Relaxed surfaces of Sb2La3Te3 (P63/mcm)

Miller indices refer to the conventional cell with roughly a = 9.6 Å, c = 6.3 Å. A slab's termination, or an adsorbate's site, needn't be the most stable one. Unless it was free, the lattice is the bulk crystal's, which may come from another functional.

A (0001) slab (24 La, 16 Sb and 24 Te atoms), relaxed in PBEsol with the first 28 atoms held:
64
Lattice="9.5988 0 0 0 16.6257 0 0 0 27.9704" pbc="T T F"
La 3.62 0 12.444
Te 6.984 0 12.444
Te 1.307 2.264 12.444
La 7.789 3.135 12.444
La 2.99 5.178 12.444
Te 6.107 6.049 12.444
Te 2.185 8.313 12.444
La 8.419 8.313 12.444
Te 6.107 10.577 12.444
La 2.99 11.448 12.444
La 7.789 13.491 12.444
Te 1.307 14.361 12.444
Sb 4.799 2.771 13.985
Sb 0 5.542 13.985
Sb 0 11.084 13.985
Sb 4.799 13.855 13.985
Te 2.615 0 15.527
La 5.979 0 15.527
Te 8.292 2.264 15.527
La 1.81 3.135 15.527
La 6.609 5.178 15.527
Te 3.492 6.049 15.527
La 1.18 8.313 15.527
Te 7.414 8.313 15.527
Te 3.492 10.577 15.527
La 6.609 11.448 15.527
La 1.81 13.491 15.527
Te 8.292 14.361 15.527
Sb 4.297 2.132 7.995
Sb 9.096 10.445 7.995
Te 8.165 2.51 9.007
Te 3.415 5.871 9.034
Te 3.366 10.823 9.007
Te 8.214 14.184 9.034
Te 7.616 8.289 9.089
Te 2.817 16.601 9.089
La 1.634 3.149 9.53
La 1.382 8.276 9.516
La 6.433 11.462 9.53
La 6.181 16.588 9.516
La 6.518 5.206 9.556
La 1.719 13.519 9.556
Sb 4.759 2.745 10.79
Sb 9.558 11.058 10.79
Sb 9.576 5.569 11.079
Sb 4.776 13.881 11.079
Sb 4.823 2.744 16.892
Sb 0.023 11.057 16.892
Sb 0.041 5.567 17.18
Sb 4.84 13.88 17.18
La 7.88 3.107 18.414
La 3.166 5.164 18.441
La 3.08 11.42 18.414
La 7.965 13.477 18.441
La 3.418 0.037 18.455
La 8.217 8.35 18.455
Te 6.782 0.024 18.882
Te 1.385 2.442 18.937
Te 1.983 8.337 18.882
Te 6.184 10.755 18.937
Te 6.233 5.803 18.963
Te 1.433 14.116 18.963
Sb 0.502 6.181 19.976
Sb 5.302 14.494 19.976

A (10-10) slab (12 La, 8 Sb and 12 Te atoms), relaxed in PBEsol with the first 10 atoms held:
32
Lattice="6.1652 0 0 0 9.5988 0 0 0 30.0014" pbc="T T F"
La 4.624 1.18 13.869
Te 1.541 2.185 13.869
Te 4.624 7.414 13.869
La 1.541 8.419 13.869
Te 4.624 3.492 16.133
Te 1.541 6.107 16.133
Sb 0 0 16.639
Sb 3.083 0 16.639
La 1.541 2.99 17.003
La 4.624 6.609 17.003
Te 1.541 1.507 7.608
Te 4.624 8.092 7.608
La 4.624 1.544 8.571
Sb 0 4.799 8.63
Sb 3.083 4.799 8.63
La 1.541 8.055 8.571
La 1.541 2.787 10.789
La 4.624 6.812 10.789
Sb 0 0 11.065
Sb 3.083 0 11.065
Te 4.624 3.56 11.316
Te 1.541 6.038 11.316
La 4.624 1.885 19.14
La 1.541 7.714 19.14
Sb 0 4.799 19.375
Sb 3.083 4.799 19.375
Te 1.541 1.206 19.93
Te 4.624 8.392 19.93
La 1.541 3.52 21.943
La 4.624 6.079 21.943
Te 4.624 2.922 22.577
Te 1.541 6.676 22.577

A (11-20) slab (18 La, 12 Sb and 18 Te atoms), relaxed in PBEsol with the first 20 atoms held:
48
Lattice="6.1652 0 0 0 16.6257 0 0 0 30.0382" pbc="T T F"
Sb 0 2.771 12.619
Sb 3.083 2.771 12.619
Sb 0 13.855 12.619
Sb 3.083 13.855 12.619
La 1.541 0 13.799
Te 4.624 6.049 13.927
Te 4.624 10.577 13.927
La 1.541 5.178 14.429
La 1.541 11.448 14.429
Te 4.624 0 14.804
Te 1.541 8.313 15.234
La 4.624 3.135 15.609
La 4.624 13.491 15.609
Te 1.541 2.264 16.112
Te 1.541 14.361 16.112
La 4.624 8.313 16.239
Sb 0 5.542 17.419
Sb 3.083 5.542 17.419
Sb 0 11.084 17.419
Sb 3.083 11.084 17.419
Sb 0.138 11.388 7.523
Sb 2.944 11.388 7.523
Te 4.624 2.716 8.97
La 1.541 8.698 8.969
Te 4.624 13.835 8.996
Te 4.624 8.196 9.262
La 1.541 2.87 9.806
La 1.541 13.334 9.837
Te 1.541 16.472 10.233
Te 1.541 5.986 10.715
La 4.624 11.143 10.81
La 4.624 5.309 10.92
La 4.624 0.021 11.314
Te 1.541 10.377 11.432
Te 4.624 14.562 18.606
La 1.541 8.292 18.724
La 1.541 3.004 19.118
La 1.541 13.795 19.229
Te 4.624 2.326 19.324
Te 4.624 8.466 19.805
La 4.624 5.443 20.232
La 4.624 11.604 20.201
Te 1.541 0.117 20.776
Te 1.541 11.103 21.042
Te 1.541 5.597 21.068
La 4.624 16.24 21.069
Sb 3.221 13.55 22.515
Sb 6.027 13.55 22.515

A (10-12) slab (24 La, 16 Sb and 24 Te atoms), relaxed in PBEsol with the first 24 atoms held:
64
Lattice="9.5988 0 0 0 17.732 0 0 0 27.2011" pbc="T T F"
Te 3.492 8.351 11.498
Te 1.307 17.217 11.498
La 6.609 7.534 11.8
La 7.789 16.4 11.8
La 1.81 5.619 12.511
La 2.99 14.485 12.511
Te 8.292 4.802 12.813
Te 6.107 13.668 12.813
Sb 0 8.411 13.119
Sb 4.799 17.277 13.119
Te 2.615 2.679 13.601
La 5.979 2.679 13.601
Te 2.185 11.545 13.601
La 8.419 11.545 13.601
Sb 4.799 5.813 14.082
Sb 0 14.679 14.082
Te 8.292 0.556 14.388
Te 6.107 9.422 14.388
La 2.99 8.606 14.691
La 1.81 17.472 14.691
La 7.789 6.691 15.401
La 6.609 15.556 15.401
Te 1.307 5.874 15.704
Te 3.492 14.74 15.704
Te 3.109 0.561 7.563
La 6.093 0.337 8.16
Sb 5.047 4.109 8.219
Te 6.16 6.743 8.219
Te 8.183 15.789 8.298
Sb 0.786 12.695 8.426
La 1.863 15.68 8.937
La 3.006 6.409 9.15
Te 1.353 3.76 9.601
Te 3.394 12.709 9.555
La 7.959 4.613 9.799
La 6.608 13.399 9.833
Sb 0.044 7.423 10.362
Sb 4.807 16.269 10.422
Te 7.413 10.491 10.586
Te 7.039 1.644 10.701
La 3.512 1.662 10.735
La 1.137 10.478 10.825
Sb 4.851 4.674 11.107
Sb 0.043 13.638 11.063
Sb 4.757 0.587 16.138
Sb 9.547 9.551 16.094
La 3.663 3.747 16.376
La 1.287 12.563 16.466
Te 7.359 12.581 16.5
Te 6.985 3.734 16.616
Sb 4.756 6.802 16.84
Sb 9.591 15.688 16.779
La 7.79 0.826 17.369
La 6.44 9.612 17.402
Te 1.405 1.516 17.646
Te 3.446 10.464 17.6
La 1.794 7.816 18.051
La 2.936 16.277 18.264
Sb 4.013 1.53 18.775
Te 6.215 16.168 18.903
Te 8.238 7.482 18.982
Sb 9.351 10.116 18.982
La 8.305 13.888 19.041
Te 1.691 13.664 19.638

A (11-21) slab (18 La, 12 Sb and 18 Te atoms), relaxed in PBEsol with the first 22 atoms held:
48
Lattice="11.4082 0 0 -0.7064 11.3863 0 0 0 27.0015" pbc="T T F"
Te 6.365 3.466 11.522
Te 3.065 6.567 11.522
Sb 10.702 7.34 11.607
Sb 6.664 11.136 11.607
Te 3.599 0.523 11.692
Te 0.299 3.624 11.692
Te 6.931 7.374 12.384
La 8.876 4.867 13.019
La 4.308 9.161 13.019
La 0.976 1.038 13.517
Sb 9.036 1.522 13.501
Sb 0.959 9.113 13.501
La 9.019 9.596 13.485
La 5.688 1.474 13.982
La 1.119 5.768 13.982
Te 3.065 3.261 14.617
Te 9.696 7.01 15.31
Te 6.397 10.112 15.31
Sb 10.702 3.294 15.394
Sb 2.625 10.885 15.394
Te 6.931 4.068 15.479
Te 3.631 7.169 15.479
Sb 3.39 7.735 7.835
Te 8.22 0.555 7.871
Te 10.853 7.705 7.869
Te 3.744 3.779 8.421
La 5.49 1.291 9.342
La 1.234 5.514 9.324
Sb 9.183 6.004 9.461
La 8.33 9.236 9.589
Sb 4.929 9.31 9.566
La 5.541 6.052 9.742
La 1.636 9.241 10.22
La 9.251 2.118 10.326
Te 10.535 11.149 10.73
Te 10.162 10.872 16.271
La 0.745 8.517 16.675
La 8.359 1.393 16.781
La 4.455 4.583 17.259
Sb 5.066 1.325 17.435
La 1.665 1.398 17.413
Sb 0.813 4.631 17.541
La 8.761 5.12 17.678
La 4.506 9.343 17.659
Te 6.251 6.855 18.581
Te 10.551 2.929 19.132
Te 1.775 10.08 19.131
Sb 6.605 2.899 19.166

A (10-11) slab (18 La, 12 Sb and 18 Te atoms), relaxed in PBEsol with the first 18 atoms held:
48
Lattice="9.5988 0 0 4.7994 10.3495 0 0 0 30.2741" pbc="T T F"
Te 10.906 8.246 12.55
Te 8.292 2.772 12.772
La 1.81 2.073 13.291
Sb 4.799 9.571 13.486
La 3.62 6.427 13.899
Te 6.984 6.427 13.899
Sb 4.799 3.283 14.312
La 6.609 0.432 14.508
Te 8.292 10.082 15.026
Te 10.906 4.608 15.248
La 7.789 3.909 15.766
Sb 9.599 1.058 15.962
La 5.979 8.263 16.375
Te 12.213 8.263 16.375
Sb 4.799 5.12 16.788
La 2.99 2.268 16.984
Te 6.107 1.569 17.502
Te 8.292 6.445 17.724
Te 13.049 8.677 7.5
Sb 4.643 6.202 8.34
La 6.569 8.716 8.556
Te 6.74 2.975 8.786
La 3.676 2.759 9.126
Sb 9.594 10.043 9.356
La 11.311 7.183 9.72
Te 8.274 6.38 9.777
Te 1.249 0.985 10.138
La 7.767 0.369 10.714
Sb 4.752 7.693 10.961
Te 2.622 4.585 11.374
La 6.081 4.612 11.478
Sb 4.767 1.373 11.773
La 7.796 8.9 12.076
La 11.402 5.79 18.198
Sb 9.631 2.968 18.501
La 13.117 10.078 18.796
Te 6.977 10.106 18.901
Sb 4.847 6.997 19.313
La 6.632 3.972 19.56
Te 3.55 3.356 20.136
Te 10.924 8.31 20.497
La 7.886 7.507 20.554
Sb 9.603 4.648 20.918
La 1.124 1.582 21.148
Te 7.659 1.366 21.489
La 3.03 5.974 21.718
Sb 4.956 8.488 21.934
Te 6.148 6.013 22.775

A (10-12) slab (24 La, 16 Sb and 24 Te atoms), relaxed in PBEsol with the first 24 atoms held:
64
Lattice="9.5988 0 0 0 17.732 0 0 0 26.7194" pbc="T T F"
Sb 4.799 5.813 11.192
Sb 0 14.679 11.192
Te 8.292 0.556 11.498
Te 6.107 9.422 11.498
La 2.99 8.606 11.8
La 1.81 17.472 11.8
La 7.789 6.691 12.511
La 6.609 15.556 12.511
Te 1.307 5.874 12.813
Te 3.492 14.74 12.813
Sb 4.799 0.617 13.119
Sb 0 9.483 13.119
La 3.62 3.751 13.601
Te 6.984 3.751 13.601
La 1.18 12.617 13.601
Te 7.414 12.617 13.601
Sb 4.799 6.885 14.082
Sb 0 15.751 14.082
Te 1.307 1.628 14.388
Te 3.492 10.494 14.388
La 7.789 0.812 14.691
La 6.609 9.678 14.691
La 1.81 7.762 15.401
La 2.99 16.628 15.401
Te 6.686 1.344 7.61
Te 7.712 10.21 7.61
La 3.701 1.614 8.163
La 1.099 10.48 8.163
Te 3.296 8.244 8.432
Te 1.503 17.11 8.432
Sb 4.79 4.789 8.461
Sb 0.009 13.655 8.461
La 6.469 7.633 8.963
La 7.929 16.499 8.963
Te 8.267 5.001 9.625
Te 6.131 13.867 9.625
La 1.766 5.704 9.751
La 3.033 14.57 9.751
Sb 9.538 8.516 10.41
Sb 4.86 17.381 10.41
La 6.12 2.751 10.712
La 8.278 11.617 10.712
Te 2.546 2.732 10.754
Te 2.254 11.598 10.754
Te 8.326 6.829 15.747
Te 6.073 15.695 15.747
Sb 4.749 1.701 16.099
Sb 0.051 10.567 16.099
La 5.956 4.746 16.396
La 8.442 13.612 16.396
Te 2.675 4.835 16.588
Te 2.125 13.701 16.588
Sb 4.848 7.854 16.868
Sb 9.551 16.72 16.868
La 1.597 1.908 17.404
La 3.203 10.774 17.404
Te 8.142 2.671 17.615
Te 6.256 11.537 17.615
La 7.825 8.797 18.06
La 6.573 17.663 18.06
Te 1.427 8.35 18.803
Te 3.373 17.216 18.803
Sb 4.419 2.093 18.981
Sb 0.381 10.959 18.981
